Relaxed structures: I41/amd Sn(110) on Fd-3m LiGa(110)

4 cells of Sn(110) on 2 of LiGa(110), with [1-1-1] along [1-10]; the film is strained by +3.4% and −1.9% in the plane and −0.2% along its normal. The learned potential PET-MAD placed the film on the substrate, for up to three pairs of terminations. DFT then relaxed up to 6 Å on each side of the interface, with the rest of the substrate held and the rest of the film rigid, and the same atoms of each slab alone.

The interface (Ga24Li24Sn24), relaxed in r2SCAN+rVV10:
72
Lattice="4.341 0 0 0 12.2782 0 0 0 38.4" pbc="T T F"
Li 2.163 2.951 7.289
Li 4.335 4.726 7.306
Li 2.163 9.09 7.289
Li 4.335 10.865 7.306
Ga 2.168 0.076 7.557
Ga 4.339 1.467 7.555
Ga 2.168 6.216 7.557
Ga 4.339 7.606 7.555
Li 2.171 1.565 9.731
Ga 4.338 3.091 9.681
Ga 2.167 4.584 9.675
Li 4.339 6.113 9.731
Li 2.171 7.704 9.731
Ga 4.338 9.23 9.681
Ga 2.167 10.723 9.675
Li 4.339 12.252 9.731
Ga 0 1.542 11.9
Li 2.171 3.078 11.889
Li 4.34 4.599 11.89
Ga 2.171 6.133 11.9
Ga 0 7.681 11.9
Li 2.171 9.217 11.889
Li 4.34 10.738 11.89
Ga 2.171 12.272 11.9
Li 0.001 0.007 14.107
Li 2.174 1.517 14.09
Ga 0.005 3.072 14.101
Ga 2.172 4.598 14.079
Li 0 6.152 14.1
Li 2.165 7.679 14.063
Ga 4.336 9.222 14.102
Ga 2.171 10.745 14.097
Li 2.173 3.04 16.226
Ga 2.153 6.175 16.231
Li 2.162 9.156 16.225
Ga 2.192 0.011 16.309
Ga 0.01 1.498 16.316
Li 4.322 4.712 16.313
Ga 4.334 7.631 16.314
Li 0.022 10.758 16.309
Ga 2.154 4.576 18.315
Ga 4.294 3.183 18.355
Ga 2.168 10.58 18.421
Li 2.076 1.696 18.547
Li 2.232 7.651 18.478
Ga 0.022 9.193 18.458
Li 4.257 12.147 18.621
Li 0.059 6.074 18.917
Sn 4.053 1.866 20.725
Sn 1.911 12.11 20.708
Sn 2.311 5.636 20.869
Sn 1.1 8.413 20.977
Sn 1.518 3.148 22.664
Sn 0.102 5.908 22.945
Sn 3.343 9.015 22.962
Sn 2.325 11.887 23.56
Sn 0.06 1.207 24.844
Sn 3.175 3.989 25.013
Sn 2.093 7.098 24.962
Sn 0.886 9.877 25.129
Sn 2.056 1.022 27.11
Sn 0.97 4.091 27.11
Sn 4.226 7.161 27.11
Sn 3.141 10.23 27.11
Sn 3.691 2.549 29.183
Sn 2.606 5.619 29.183
Sn 1.521 8.688 29.183
Sn 0.436 11.758 29.183
Sn 1.521 2.56 31.205
Sn 0.435 5.629 31.205
Sn 3.691 8.699 31.205
Sn 2.606 11.768 31.205

The strained slab of I41/amd Sn(110) alone (Sn24), relaxed in r2SCAN+rVV10:
24
Lattice="4.341 0 0 0 12.2782 0 0 0 24" pbc="T T F"
Sn 0.621 0.369 6.898
Sn 3.878 3.441 6.898
Sn 2.792 6.508 6.896
Sn 1.707 9.58 6.898
Sn 1.767 2.626 8.806
Sn 0.682 5.697 8.807
Sn 3.937 8.765 8.806
Sn 2.852 11.836 8.808
Sn 4.228 1.546 10.936
Sn 3.143 4.614 10.935
Sn 2.058 7.685 10.936
Sn 0.972 10.753 10.935
Sn 2.077 1.19 13.012
Sn 0.992 4.26 13.012
Sn 4.248 7.329 13.012
Sn 3.163 10.399 13.012
Sn 3.713 2.718 15.086
Sn 2.628 5.787 15.086
Sn 1.542 8.857 15.086
Sn 0.457 11.926 15.086
Sn 1.542 2.728 17.107
Sn 0.457 5.797 17.107
Sn 3.713 8.867 17.107
Sn 2.627 11.937 17.107
